Relaxed structures from a DFT study of S substituting for Ru at the metastable form of the coincidence interface of RuAl(110) with O-terminated α-quartz SiO2(0001)

They can include metastable forms and reference structures, such as a clean host or a free molecule. Learned potentials proposed many of the starting structures, and made any amorphous part.

A periodic cell (Al66O72Ru65SSi30), relaxed in r2SCAN with the first 38 atoms held:
234
Lattice="0 8.4365 0 -14.9137 0 0 -0.3775 -0.368 24.6038" pbc="T T T"
Si -12.149 1.539 21.187
Si -7.109 1.477 21.15
Si -4.589 5.694 21.161
Si -9.642 5.775 21.164
Si -2.191 1.655 21.312
Si -14.53 5.957 21.252
O -5.841 2.028 22.003
O -3.254 6.054 22.018
O -13.243 0.809 22.143
O -10.845 1.827 22.109
O -10.687 4.999 22.146
O -5.65 5.104 22.238
O -13.221 6.101 22.187
O -8.434 6.204 22.179
O -8.008 0.705 22.294
O -0.905 1.721 22.322
O -3.345 1.263 22.426
O -0.666 5.483 22.448
Al -5.066 1.272 23.49
Al -14.29 1.354 23.508
Al -2.251 5.518 23.451
Ru -9.938 3.483 23.61
Ru -6.444 3.463 23.625
Al -11.145 5.762 23.739
Ru -9.379 7.643 23.668
Ru -12.75 7.711 23.694
Ru -3.587 7.673 23.72
Al -10.987 1.09 23.755
Al -8.199 1.656 23.828
Ru -0.695 3.489 23.822
Al -8.128 5.328 23.751
Al -14.022 5.457 23.793
Ru -6.732 7.784 23.785
Al -2.129 1.328 23.922
Ru -3.637 3.45 23.909
Al -5.231 5.747 23.873
Ru -0.716 7.587 23.914
Ru -12.616 3.34 23.998
Ru -6.226 1.706 1.107
Ru -12.239 1.811 1.059
Ru -9.233 5.949 1.144
Ru -3.226 5.902 1.121
Ru -9.248 1.719 1.186
Ru -0.236 1.696 1.207
Ru -3.323 1.751 1.196
Al -7.747 3.836 1.17
Ru -12.208 5.918 1.185
Ru -6.286 5.957 1.188
Ru -0.332 6 1.157
Al -10.729 8.044 1.158
Al -4.735 8.046 1.208
Al -1.73 3.81 1.302
Al -13.807 3.886 1.332
Al -10.624 3.865 1.315
Al -4.827 3.857 1.26
Al -13.646 8.053 1.266
Al -7.766 8.057 1.261
Al -1.843 8.097 1.286
Al -13.67 1.712 3.321
Al -10.743 1.723 3.295
Al -7.703 1.697 3.288
Al -4.776 1.726 3.316
Al -1.775 1.709 3.309
Ru -12.209 3.829 3.343
Ru -9.196 3.806 3.34
Ru -6.267 3.835 3.31
Ru -3.255 3.821 3.333
Al -13.716 5.938 3.322
Al -10.702 5.924 3.307
Al -4.721 5.926 3.278
Al -1.761 5.94 3.329
Al -7.765 5.951 3.305
Ru -12.192 8.034 3.306
Ru -6.224 8.035 3.313
Ru -3.27 8.044 3.33
Ru -0.27 8.046 3.334
Ru -9.248 8.053 3.306
Ru -0.287 3.818 3.386
Ru -12.203 1.689 5.43
Ru -9.216 1.705 5.418
Ru -6.216 1.719 5.441
Ru -3.254 1.709 5.435
Ru -0.269 1.704 5.424
Al -10.73 3.8 5.439
Al -7.708 3.81 5.444
Al -4.726 3.821 5.402
Ru -12.205 5.907 5.436
Ru -9.224 5.9 5.432
Ru -6.22 5.918 5.389
Ru -3.226 5.928 5.426
Al -13.694 8.02 5.44
Al -10.727 8.02 5.413
Al -7.717 8.028 5.391
Al -4.716 8.036 5.425
Al -1.752 8.037 5.443
Al -13.674 3.808 5.472
Al -1.765 3.814 5.488
Ru -0.266 5.919 5.466
Al -13.716 1.673 7.521
Al -10.722 1.669 7.528
Al -7.684 1.67 7.498
Al -1.762 1.711 7.509
Al -10.701 5.879 7.541
Al -7.68 5.905 7.471
Al -4.708 5.935 7.451
Ru -12.214 7.991 7.548
Ru -9.231 7.999 7.476
Ru -6.169 8.036 7.494
Al -4.699 1.693 7.6
Ru -12.187 3.772 7.603
Ru -9.171 3.762 7.559
Ru -6.195 3.796 7.566
Ru -3.284 3.809 7.561
Ru -0.23 3.803 7.577
Al -13.679 5.893 7.591
Al -1.745 5.911 7.614
Ru -3.206 8.034 7.559
Ru -0.276 8.009 7.577
Al -7.726 7.903 9.339
Al -1.761 3.932 9.509
Al -10.762 8.054 9.546
Al -10.563 3.665 9.597
Ru -7.653 3.873 9.638
Ru -6.086 5.941 9.638
Al -13.7 7.974 9.605
Al -4.649 8.105 9.621
Ru -12.285 1.641 9.728
Ru -9.143 1.611 9.652
Al -4.768 3.748 9.719
Al -13.673 3.79 9.749
Ru -9.165 5.854 9.72
Ru -3.36 5.929 9.705
Al -1.747 7.958 9.688
Ru -6.246 1.655 9.786
Ru -0.353 1.737 9.755
Ru -3.11 1.752 9.848
Ru -12.069 5.858 9.8
Ru -0.182 5.896 9.886
Ru -7.007 0.012 11.518
S -10.555 5.596 11.515
Ru -9.223 7.774 11.562
Ru -10.77 1.497 11.656
Al -7.921 2.451 11.734
Ru -11.872 3.541 11.667
Al -1.796 5.774 11.786
Al -13.892 1.452 11.903
Al -4.574 1.603 11.855
Al -1.408 2.722 11.86
Al -6.96 5.609 11.91
Al -13.452 6.074 11.949
O -5.101 0.156 12.744
O -2.253 4.155 12.703
O -14.635 0.106 12.785
O -7.453 4.128 12.773
O -13.217 4.57 12.926
O -10.451 0.067 12.991
O -9.047 2.36 13.147
O -14.899 2.648 13.069
O -4.45 2.775 13.128
O -1.774 6.876 13.111
O -12.544 6.924 13.181
O -6.793 6.756 13.262
Si -3.434 3.77 13.832
Si -0.839 7.979 13.799
Si -8.432 3.583 13.998
Si -13.999 3.671 14.002
Si -11.481 7.73 14.012
Si -5.923 7.931 13.978
O -1.811 0.743 14.363
O -4.214 5.06 14.388
O -9.511 4.63 14.55
O -6.91 0.573 14.666
O -12.28 0.427 14.824
O -14.929 4.678 14.84
O -12.96 2.914 14.993
O -10.468 6.979 15.043
O -2.672 3.095 15.091
O -15.047 7.324 15.126
O -7.496 3.099 15.219
O -4.959 7.4 15.153
Si -2.11 1.687 15.639
Si -9.734 5.725 15.727
Si -4.532 5.948 15.703
Si -12.304 1.671 15.815
Si -7.091 1.661 15.838
Si -14.663 5.936 15.831
O -13.124 5.968 16.326
O -10.804 1.955 16.36
O -8.291 6.036 16.4
O -0.746 1.979 16.456
O -5.711 1.856 16.642
O -5.735 5.321 16.592
O -3.203 6.114 16.591
O -3.182 1.038 16.66
O -8.283 1.167 16.8
O -10.7 5.155 16.896
O -13.221 1.29 17.091
O -0.648 5.654 17.136
Si -7.123 5.523 17.409
Si -4.515 1.26 17.539
Si -9.729 1.426 17.46
Si -12.144 5.507 17.527
Si -14.715 1.468 17.656
Si -2.143 5.655 17.704
O -10.159 0.008 18.113
O -7.518 4.121 18.131
O -4.939 -0.158 18.174
O -0.362 0.072 18.242
O -2.5 4.17 18.219
O -12.706 4.178 18.253
O -9.608 2.565 18.6
O -6.933 6.641 18.567
O -12.04 6.689 18.628
O -4.241 2.291 18.759
O -14.682 2.546 18.866
O -2.155 6.687 18.956
Si -8.526 3.555 19.275
Si -5.96 7.704 19.288
Si -11.067 7.801 19.286
Si -3.427 3.531 19.367
Si -13.621 3.613 19.456
Si -1.174 7.855 19.471
O -6.815 0.472 19.926
O -11.921 0.564 19.927
O -4.422 4.647 19.943
O -9.263 4.817 19.935
O -14.451 4.823 20.125
O -2.095 0.524 20.191
O -7.785 2.77 20.467
O -10.208 7.127 20.475
O -5.132 7.056 20.499
O -12.723 2.938 20.609
O -2.495 3.06 20.612
O -15.036 7.317 20.574

A periodic cell (Al66O72Ru65SSi30), relaxed in r2SCAN with the first 38 atoms held:
234
Lattice="0 8.4365 0 -14.9137 0 0 -0.3775 -0.368 24.6038" pbc="T T T"
Si -12.149 1.539 21.187
Si -7.109 1.477 21.15
Si -4.589 5.694 21.161
Si -9.642 5.775 21.164
Si -2.191 1.655 21.312
Si -14.53 5.957 21.252
O -5.841 2.028 22.003
O -3.254 6.054 22.018
O -13.243 0.809 22.143
O -10.845 1.827 22.109
O -10.687 4.999 22.146
O -5.65 5.104 22.238
O -13.221 6.101 22.187
O -8.434 6.204 22.179
O -8.008 0.705 22.294
O -0.905 1.721 22.322
O -3.345 1.263 22.426
O -0.666 5.483 22.448
Al -5.066 1.272 23.49
Al -14.29 1.354 23.508
Al -2.251 5.518 23.451
Ru -9.938 3.483 23.61
Ru -6.444 3.463 23.625
Al -11.145 5.762 23.739
Ru -9.379 7.643 23.668
Ru -12.75 7.711 23.694
Ru -3.587 7.673 23.72
Al -10.987 1.09 23.755
Al -8.199 1.656 23.828
Ru -0.695 3.489 23.822
Al -8.128 5.328 23.751
Al -14.022 5.457 23.793
Ru -6.732 7.784 23.785
Al -2.129 1.328 23.922
Ru -3.637 3.45 23.909
Al -5.231 5.747 23.873
Ru -0.716 7.587 23.914
Ru -12.616 3.34 23.998
Ru -6.239 1.708 1.112
Ru -12.242 1.811 1.062
Ru -3.238 5.904 1.114
Ru -9.24 5.954 1.143
Ru -0.337 6.006 1.146
Ru -9.255 1.722 1.191
Ru -0.238 1.695 1.203
Ru -3.336 1.752 1.192
Al -7.761 3.838 1.171
Ru -12.211 5.923 1.184
Ru -6.297 5.961 1.187
Al -10.733 8.048 1.165
Al -4.754 8.049 1.21
Al -1.736 3.811 1.29
Al -13.809 3.888 1.326
Al -10.631 3.868 1.315
Al -4.844 3.859 1.254
Al -13.644 8.056 1.271
Al -7.779 8.061 1.269
Al -1.856 8.099 1.286
Al -13.677 1.715 3.325
Al -10.749 1.73 3.311
Al -7.731 1.701 3.303
Al -4.813 1.726 3.32
Al -1.784 1.71 3.295
Ru -12.22 3.834 3.34
Ru -9.215 3.813 3.345
Ru -6.292 3.838 3.307
Ru -3.275 3.817 3.309
Al -13.724 5.945 3.305
Al -10.705 5.929 3.307
Al -4.744 5.928 3.265
Al -1.788 5.944 3.298
Al -7.794 5.955 3.307
Ru -12.193 8.04 3.322
Ru -6.255 8.036 3.333
Ru -0.282 8.049 3.327
Ru -9.264 8.06 3.33
Ru -3.3 8.051 3.326
Ru -0.302 3.823 3.366
Ru -12.215 1.697 5.448
Ru -3.277 1.702 5.404
Ru -0.288 1.706 5.413
Al -13.705 3.817 5.438
Al -10.742 3.811 5.439
Al -7.75 3.815 5.442
Al -4.744 3.813 5.363
Al -1.8 3.814 5.448
Ru -12.213 5.929 5.415
Ru -6.254 5.918 5.379
Ru -3.257 5.934 5.389
Ru -0.306 5.926 5.414
Al -13.709 8.032 5.445
Al -4.768 8.043 5.445
Al -1.784 8.04 5.423
Ru -9.24 1.707 5.461
Ru -6.267 1.714 5.463
Ru -9.248 5.914 5.459
Al -10.712 8.032 5.483
Al -7.767 8.03 5.458
Al -4.739 5.94 7.382
Al -13.747 1.681 7.537
Al -1.791 1.71 7.474
Ru -6.193 3.756 7.517
Ru -3.316 3.803 7.519
Ru -0.286 3.802 7.531
Al -13.745 5.923 7.466
Al -10.746 5.906 7.549
Al -7.692 5.918 7.469
Ru -3.244 8.024 7.546
Ru -0.328 8.019 7.543
Al -10.746 1.68 7.567
Al -7.766 1.659 7.565
Al -4.702 1.666 7.558
Ru -12.248 3.81 7.559
Ru -9.217 3.79 7.593
Al -1.79 5.908 7.564
Ru -12.227 8.007 7.579
Ru -6.224 8.035 7.571
Ru -9.24 7.988 7.661
Al -10.776 3.791 9.54
Al -1.795 3.929 9.478
Al -13.773 8.065 9.545
Ru -7.564 3.973 9.553
Ru -6.028 5.919 9.599
Ru -3.449 5.911 9.646
Al -7.6 7.932 9.635
Ru -12.277 1.688 9.734
Ru -6.266 1.702 9.737
Al -13.792 3.717 9.66
Al -4.712 3.694 9.72
Ru -12.39 5.891 9.732
Ru -9.152 5.872 9.725
Al -1.795 7.909 9.665
Al -10.872 8.043 9.719
Al -4.667 8.136 9.666
Ru -9.189 1.734 9.801
Ru -3.114 1.716 9.781
Ru -0.429 1.693 9.784
Ru -0.206 5.902 9.779
S -7.652 1.188 11.44
Al -9.163 3.655 11.607
Ru -10.711 5.778 11.579
Ru -9.268 7.91 11.557
Ru -12.141 3.719 11.675
Al -1.948 5.716 11.664
Al -4.634 1.594 11.812
Al -13.791 1.275 11.871
Ru -10.965 1.67 11.888
Al -1.277 2.694 11.855
Al -7.309 5.979 11.873
Al -13.451 6.402 12.136
O -2.168 4.093 12.66
O -7.869 4.461 12.718
O -4.816 0.228 12.842
O -14.339 8.084 12.762
O -4.523 2.945 12.903
O -13.57 4.744 12.939
O -1.685 6.744 13.027
O -14.797 2.445 13.088
O -9.461 2.714 13.143
O -11.964 6.713 13.137
O -10.278 0.276 13.181
O -6.577 6.717 13.234
Si -3.424 3.723 13.732
Si -0.714 7.733 13.793
Si -5.771 7.926 13.885
Si -13.995 3.587 13.998
Si -8.524 3.683 14.03
Si -11.207 7.766 14.106
O -1.562 0.55 14.374
O -4.062 5.009 14.439
O -6.845 0.525 14.553
O -12.298 0.273 14.838
O -12.805 2.849 14.829
O -9.509 4.66 14.827
O -2.68 2.839 14.862
O -7.436 3.04 15.011
O -14.916 4.366 15.067
O -14.916 7.024 15.063
O -10.253 7.112 15.233
O -4.891 7.377 15.152
Si -2.063 1.539 15.564
Si -12.265 1.608 15.741
Si -7.041 1.619 15.698
Si -4.426 5.949 15.703
Si -14.578 5.71 15.912
Si -9.589 5.822 15.927
O -10.771 1.873 16.299
O -13.017 5.785 16.327
O -0.776 1.952 16.448
O -5.674 1.836 16.535
O -8.107 6.094 16.488
O -3.163 0.941 16.585
O -3.064 6.146 16.558
O -8.241 1.178 16.691
O -5.576 5.298 16.662
O -13.224 1.336 17.009
O -10.548 5.307 17.123
O -0.546 5.631 17.247
Si -9.665 1.412 17.403
Si -4.492 1.247 17.457
Si -6.963 5.508 17.475
Si -14.699 1.491 17.628
Si -12.065 5.526 17.612
Si -2.081 5.671 17.727
O -10.086 0.017 18.123
O -4.922 -0.137 18.163
O -7.433 4.107 18.153
O -2.481 4.198 18.23
O -0.306 0.096 18.256
O -12.577 4.199 18.369
O -9.551 2.587 18.51
O -12.1 6.794 18.618
O -4.209 2.313 18.651
O -6.817 6.587 18.666
O -14.639 2.593 18.81
O -2.121 6.714 18.962
Si -3.435 3.536 19.341
Si -8.497 3.56 19.257
Si -5.893 7.726 19.316
Si -11.046 7.837 19.274
Si -13.597 3.63 19.48
Si -1.136 7.878 19.474
O -6.787 0.475 19.932
O -11.883 0.621 19.899
O -4.435 4.646 19.936
O -9.242 4.813 19.936
O -14.458 4.832 20.118
O -2.071 0.539 20.182
O -7.808 2.752 20.464
O -10.225 7.116 20.462
O -5.053 7.102 20.531
O -2.525 3.048 20.599
O -15.015 7.331 20.586
O -12.767 2.939 20.668

A periodic cell (Al66O72Ru66Si30), relaxed in r2SCAN with the first 38 atoms held:
234
Lattice="0 8.4365 0 -14.9137 0 0 -0.3775 -0.368 24.6038" pbc="T T T"
Si -12.149 1.539 21.187
Si -7.109 1.477 21.15
Si -4.589 5.694 21.161
Si -9.642 5.775 21.164
Si -2.191 1.655 21.312
Si -14.53 5.957 21.252
O -5.841 2.028 22.003
O -3.254 6.054 22.018
O -13.243 0.809 22.143
O -10.845 1.827 22.109
O -10.687 4.999 22.146
O -5.65 5.104 22.238
O -13.221 6.101 22.187
O -8.434 6.204 22.179
O -8.008 0.705 22.294
O -0.905 1.721 22.322
O -3.345 1.263 22.426
O -0.666 5.483 22.448
Al -5.066 1.272 23.49
Al -14.29 1.354 23.508
Al -2.251 5.518 23.451
Ru -9.938 3.483 23.61
Ru -6.444 3.463 23.625
Al -11.145 5.762 23.739
Ru -9.379 7.643 23.668
Ru -12.75 7.711 23.694
Ru -3.587 7.673 23.72
Al -10.987 1.09 23.755
Al -8.199 1.656 23.828
Ru -0.695 3.489 23.822
Al -8.128 5.328 23.751
Al -14.022 5.457 23.793
Ru -6.732 7.784 23.785
Al -2.129 1.328 23.922
Ru -3.637 3.45 23.909
Al -5.231 5.747 23.873
Ru -0.716 7.587 23.914
Ru -12.616 3.34 23.998
Ru -6.242 1.702 1.108
Ru -12.246 1.805 1.059
Ru -9.243 5.947 1.143
Ru -3.24 5.897 1.115
Ru -0.341 5.998 1.148
Ru -9.256 1.715 1.188
Ru -3.334 1.745 1.191
Ru -0.241 1.689 1.202
Al -7.762 3.834 1.171
Ru -12.214 5.915 1.182
Ru -6.297 5.953 1.186
Al -10.735 8.042 1.165
Al -4.755 8.043 1.21
Al -4.843 3.85 1.256
Al -1.742 3.804 1.298
Al -13.813 3.881 1.328
Al -10.633 3.86 1.317
Al -13.648 8.048 1.272
Al -7.781 8.05 1.269
Al -1.858 8.091 1.286
Al -13.69 1.701 3.318
Al -10.76 1.717 3.298
Al -7.733 1.689 3.291
Al -4.809 1.714 3.304
Al -1.784 1.698 3.295
Ru -12.225 3.819 3.341
Ru -9.217 3.797 3.347
Ru -6.292 3.823 3.308
Ru -3.286 3.804 3.326
Al -13.727 5.931 3.306
Al -10.711 5.914 3.306
Al -7.794 5.94 3.301
Al -4.747 5.915 3.266
Al -1.801 5.929 3.3
Ru -12.198 8.025 3.322
Ru -9.268 8.044 3.33
Ru -6.258 8.021 3.333
Ru -3.304 8.037 3.326
Ru -0.29 8.033 3.327
Ru -0.307 3.811 3.372
Ru -12.235 1.674 5.434
Ru -9.253 1.688 5.428
Ru -6.256 1.684 5.425
Ru -3.284 1.685 5.397
Ru -0.291 1.686 5.421
Al -13.707 3.796 5.449
Al -4.776 3.793 5.408
Ru -12.216 5.904 5.417
Ru -6.26 5.902 5.374
Ru -3.271 5.909 5.402
Ru -0.32 5.904 5.409
Al -13.724 8.005 5.436
Al -4.767 8.015 5.449
Al -1.795 8.018 5.428
Al -10.752 3.787 5.454
Al -7.738 3.787 5.453
Al -1.805 3.792 5.458
Ru -9.248 5.884 5.451
Al -10.716 8.004 5.478
Al -7.769 8.007 5.451
Al -13.768 5.899 7.445
Al -4.768 5.9 7.412
Al -7.723 1.644 7.475
Al -10.791 1.662 7.497
Al -4.719 1.657 7.525
Al -1.806 1.688 7.467
Ru -3.318 3.782 7.528
Ru -0.287 3.778 7.545
Al -10.731 5.875 7.544
Al -7.683 5.882 7.468
Ru -0.337 8.001 7.548
Al -13.743 1.661 7.566
Ru -6.254 3.749 7.573
Ru -12.249 3.788 7.589
Ru -9.188 3.753 7.593
Al -1.797 5.888 7.571
Ru -12.252 7.976 7.556
Ru -9.224 7.981 7.642
Ru -6.232 8.009 7.564
Ru -3.261 8 7.553
Al -1.811 3.914 9.48
Al -13.781 8.055 9.542
Ru -9.228 1.577 9.601
Al -10.701 3.744 9.553
Ru -6.094 5.843 9.616
Al -10.897 7.958 9.615
Ru -6.25 1.64 9.711
Al -13.799 3.65 9.69
Al -4.761 3.679 9.69
Ru -12.439 5.826 9.698
Ru -9.088 5.836 9.682
Ru -3.452 5.877 9.661
Al -7.571 7.94 9.708
Al -1.807 7.879 9.667
Al -4.695 8.066 9.662
Ru -12.246 1.643 9.828
Ru -3.156 1.697 9.769
Ru -0.481 1.673 9.779
Ru -7.689 3.737 9.791
Ru -0.203 5.872 9.808
Ru -10.757 5.91 11.461
Ru -9.322 7.915 11.477
Ru -7.824 1.778 11.607
Ru -12.02 3.693 11.68
Al -1.93 5.72 11.682
Al -13.912 1.263 11.827
Al -4.681 1.646 11.807
Ru -10.608 1.758 11.791
Al -1.309 2.71 11.849
Al -9.241 3.935 11.801
Al -7.31 6.129 11.892
Al -13.496 6.385 12.112
O -2.182 4.1 12.677
O -14.372 8.104 12.765
O -4.609 0.327 12.921
O -4.572 3.033 12.87
O -13.485 4.746 12.946
O -8.008 4.827 12.965
O -11.978 6.815 13.026
O -14.798 2.475 13.06
O -1.705 6.746 13.056
O -10.168 0.299 13.16
O -8.979 2.64 13.243
O -6.465 6.901 13.159
Si -3.459 3.755 13.733
Si -0.731 7.746 13.805
Si -5.657 8.05 13.886
Si -13.973 3.596 13.976
Si -11.151 7.779 14.027
Si -8.351 3.798 14.191
O -1.56 0.577 14.38
O -4.071 5.056 14.442
O -6.736 0.723 14.461
O -12.22 0.266 14.81
O -12.798 2.826 14.795
O -2.751 2.838 14.866
O -14.895 4.38 15.04
O -9.555 4.433 15.04
O -7.187 3.229 15.129
O -14.915 7.041 15.069
O -10.223 6.989 15.09
O -4.901 7.434 15.2
Si -2.073 1.562 15.565
Si -12.254 1.596 15.718
Si -6.957 1.716 15.707
Si -4.418 5.993 15.713
Si -14.571 5.717 15.903
Si -9.606 5.771 15.938
O -10.784 1.884 16.309
O -13.012 5.793 16.329
O -0.783 1.997 16.438
O -8.099 6.069 16.433
O -3.127 0.932 16.614
O -8.239 1.25 16.585
O -5.638 1.804 16.616
O -3.044 6.167 16.551
O -5.555 5.338 16.681
O -13.242 1.306 16.958
O -10.548 5.411 17.192
O -0.537 5.62 17.239
Si -9.641 1.435 17.371
Si -4.441 1.22 17.51
Si -6.961 5.529 17.462
Si -14.702 1.502 17.603
Si -12.082 5.578 17.637
Si -2.07 5.676 17.723
O -10.045 0.033 18.102
O -4.866 -0.166 18.205
O -0.317 0.116 18.244
O -7.409 4.134 18.165
O -2.483 4.204 18.224
O -12.563 4.243 18.399
O -9.511 2.599 18.483
O -6.85 6.634 18.633
O -12.131 6.863 18.618
O -4.167 2.29 18.698
O -14.609 2.603 18.782
O -2.107 6.715 18.96
Si -8.478 3.571 19.258
Si -5.898 7.728 19.319
Si -11.022 7.864 19.257
Si -3.413 3.542 19.354
Si -13.59 3.639 19.484
Si -1.127 7.885 19.469
O -6.782 0.491 19.919
O -11.842 0.656 19.887
O -4.425 4.648 19.936
O -9.237 4.81 19.94
O -14.471 4.828 20.122
O -2.068 0.54 20.181
O -10.219 7.112 20.439
O -7.804 2.756 20.467
O -5.089 7.09 20.545
O -2.498 3.062 20.611
O -15.003 7.333 20.576
O -12.775 2.939 20.675

A periodic cell (Al66O72Ru65SSi30), relaxed in r2SCAN with the first 38 atoms held:
234
Lattice="0 8.4365 0 -14.9137 0 0 -0.3775 -0.368 24.6038" pbc="T T T"
Si -12.149 1.539 21.187
Si -7.109 1.477 21.15
Si -4.589 5.694 21.161
Si -9.642 5.775 21.164
Si -2.191 1.655 21.312
Si -14.53 5.957 21.252
O -5.841 2.028 22.003
O -3.254 6.054 22.018
O -13.243 0.809 22.143
O -10.845 1.827 22.109
O -10.687 4.999 22.146
O -5.65 5.104 22.238
O -13.221 6.101 22.187
O -8.434 6.204 22.179
O -8.008 0.705 22.294
O -0.905 1.721 22.322
O -3.345 1.263 22.426
O -0.666 5.483 22.448
Al -5.066 1.272 23.49
Al -14.29 1.354 23.508
Al -2.251 5.518 23.451
Ru -9.938 3.483 23.61
Ru -6.444 3.463 23.625
Al -11.145 5.762 23.739
Ru -9.379 7.643 23.668
Ru -12.75 7.711 23.694
Ru -3.587 7.673 23.72
Al -10.987 1.09 23.755
Al -8.199 1.656 23.828
Ru -0.695 3.489 23.822
Al -8.128 5.328 23.751
Al -14.022 5.457 23.793
Ru -6.732 7.784 23.785
Al -2.129 1.328 23.922
Ru -3.637 3.45 23.909
Al -5.231 5.747 23.873
Ru -0.716 7.587 23.914
Ru -12.616 3.34 23.998
Ru -6.242 1.724 1.11
Ru -12.248 1.822 1.061
Ru -3.241 5.918 1.113
Ru -9.246 5.966 1.141
Ru -0.339 6.017 1.148
Ru -9.263 1.736 1.189
Ru -0.243 1.712 1.208
Ru -3.334 1.767 1.192
Al -7.767 3.85 1.168
Ru -12.219 5.938 1.183
Ru -6.3 5.973 1.182
Al -10.744 8.059 1.161
Al -4.755 8.064 1.201
Al -1.741 3.828 1.297
Al -13.814 3.902 1.33
Al -10.639 3.884 1.317
Al -4.844 3.873 1.253
Al -13.655 8.073 1.268
Al -7.783 8.076 1.261
Al -1.852 8.114 1.284
Al -13.687 1.749 3.338
Al -7.738 1.731 3.296
Al -1.789 1.744 3.311
Al -10.772 1.76 3.31
Al -4.813 1.757 3.311
Ru -9.225 3.839 3.345
Ru -3.289 3.848 3.319
Ru -12.233 3.863 3.347
Ru -6.296 3.869 3.303
Al -13.73 5.974 3.308
Al -10.724 5.959 3.303
Al -7.802 5.985 3.292
Al -4.745 5.961 3.258
Al -1.805 5.972 3.292
Ru -12.214 8.076 3.316
Ru -9.279 8.09 3.31
Ru -6.26 8.068 3.311
Ru -3.297 8.085 3.312
Ru -0.29 8.081 3.333
Ru -0.307 3.856 3.376
Ru -9.269 1.764 5.44
Ru -6.267 1.762 5.442
Ru -3.298 1.759 5.415
Ru -0.289 1.756 5.437
Al -7.741 3.859 5.438
Al -4.773 3.867 5.395
Ru -9.26 5.948 5.432
Ru -12.23 5.976 5.423
Ru -6.262 5.973 5.357
Ru -3.27 5.975 5.397
Ru -0.333 5.974 5.399
Al -10.757 8.076 5.436
Al -7.785 8.083 5.398
Al -4.747 8.087 5.397
Al -1.798 8.095 5.424
Ru -12.234 1.748 5.483
Al -13.702 3.866 5.468
Al -10.783 3.862 5.451
Al -1.816 3.856 5.453
Al -13.718 8.081 5.456
Al -13.8 5.989 7.419
Al -7.69 5.977 7.443
Al -4.768 5.985 7.402
Al -7.744 1.744 7.524
Al -1.813 1.772 7.474
Ru -9.22 3.842 7.538
Ru -3.329 3.873 7.536
Ru -0.308 3.861 7.534
Al -10.741 5.962 7.533
Ru -9.294 8.064 7.526
Ru -6.212 8.102 7.45
Ru -3.264 8.087 7.535
Al -13.726 1.762 7.608
Al -10.776 1.766 7.598
Al -4.751 1.764 7.586
Ru -6.249 3.857 7.565
Al -1.803 5.979 7.572
Ru -12.237 8.065 7.612
Ru -0.339 8.092 7.556
Ru -12.247 3.909 7.675
Al -7.713 8.078 9.317
Al -1.823 4.005 9.487
Al -10.585 3.872 9.619
Ru -7.752 3.959 9.638
Ru -9.067 5.961 9.648
Ru -6.074 6.022 9.636
Al -13.796 8.2 9.551
Al -4.715 8.191 9.583
Ru -9.265 1.715 9.712
Al -13.856 3.77 9.652
Al -4.818 3.782 9.699
Ru -12.494 5.997 9.685
Ru -3.45 5.971 9.67
Al -1.823 7.975 9.669
Al -10.866 8.114 9.72
Ru -6.288 1.721 9.786
Ru -3.157 1.786 9.758
Ru -0.492 1.767 9.812
Ru -0.196 5.971 9.811
Ru -12.261 1.805 9.973
Ru -10.908 5.79 11.356
Ru -9.087 7.807 11.5
Ru -6.797 8.218 11.506
Al -7.795 2.486 11.696
S -11.658 3.428 11.743
Al -1.927 5.765 11.679
Al -4.654 1.624 11.781
Al -14.025 1.176 11.86
Ru -10.479 1.54 11.949
Al -1.191 2.841 11.861
Al -7.119 5.656 11.892
Al -13.55 6.376 12.168
O -2.153 4.125 12.712
O -4.959 0.158 12.764
O -7.389 4.141 12.788
O -14.42 8.053 12.819
O -4.433 2.821 13.013
O -10.041 0.005 13.145
O -14.721 2.462 13.083
O -13.852 4.904 13.061
O -12 6.693 13.078
O -1.825 6.792 13.065
O -8.864 2.302 13.186
O -6.639 6.709 13.275
Si -3.376 3.701 13.791
Si -0.795 7.702 13.849
Si -13.975 3.643 14.018
Si -8.317 3.574 14.021
Si -11.168 7.676 14.037
Si -5.792 7.901 13.98
O -1.576 0.567 14.417
O -4.097 4.975 14.446
O -9.434 4.597 14.564
O -12.159 0.349 14.677
O -6.785 0.552 14.659
O -12.718 2.893 14.767
O -2.627 2.887 14.967
O -15.014 6.947 15.097
O -7.387 3.088 15.24
O -14.88 4.237 15.231
O -10.311 6.971 15.209
O -4.841 7.35 15.16
Si -2.034 1.55 15.623
Si -12.196 1.633 15.663
Si -4.393 5.911 15.727
Si -6.994 1.631 15.831
Si -9.592 5.658 15.79
Si -14.581 5.658 15.95
O -10.711 1.869 16.271
O -13.01 5.81 16.311
O -8.124 5.94 16.395
O -0.744 1.922 16.496
O -3.019 6.1 16.55
O -3.132 0.926 16.631
O -5.622 1.836 16.641
O -5.559 5.304 16.685
O -8.198 1.134 16.779
O -13.178 1.295 16.906
O -10.557 5.097 16.961
O -0.508 5.623 17.317
Si -9.648 1.419 17.422
Si -4.436 1.224 17.535
Si -12.018 5.473 17.546
Si -6.978 5.486 17.453
Si -14.617 1.455 17.618
Si -2.051 5.664 17.755
O -10.074 0.039 18.148
O -4.886 -0.171 18.196
O -7.396 4.106 18.197
O -15.134 0.064 18.265
O -12.563 4.183 18.341
O -2.462 4.197 18.262
O -9.549 2.613 18.506
O -6.88 6.641 18.581
O -11.974 6.733 18.557
O -4.152 2.278 18.73
O -14.557 2.552 18.803
O -2.123 6.746 18.954
Si -8.493 3.567 19.272
Si -5.926 7.717 19.302
Si -11.029 7.83 19.28
Si -3.408 3.54 19.38
Si -13.565 3.632 19.474
Si -1.109 7.89 19.465
O -6.792 0.49 19.915
O -11.91 0.59 19.903
O -4.429 4.647 19.936
O -9.246 4.83 19.921
O -2.04 0.575 20.149
O -14.438 4.829 20.114
O -7.826 2.754 20.484
O -10.217 7.13 20.483
O -5.116 7.072 20.524
O -2.503 3.076 20.644
O -15.021 7.33 20.596
O -12.729 2.952 20.664
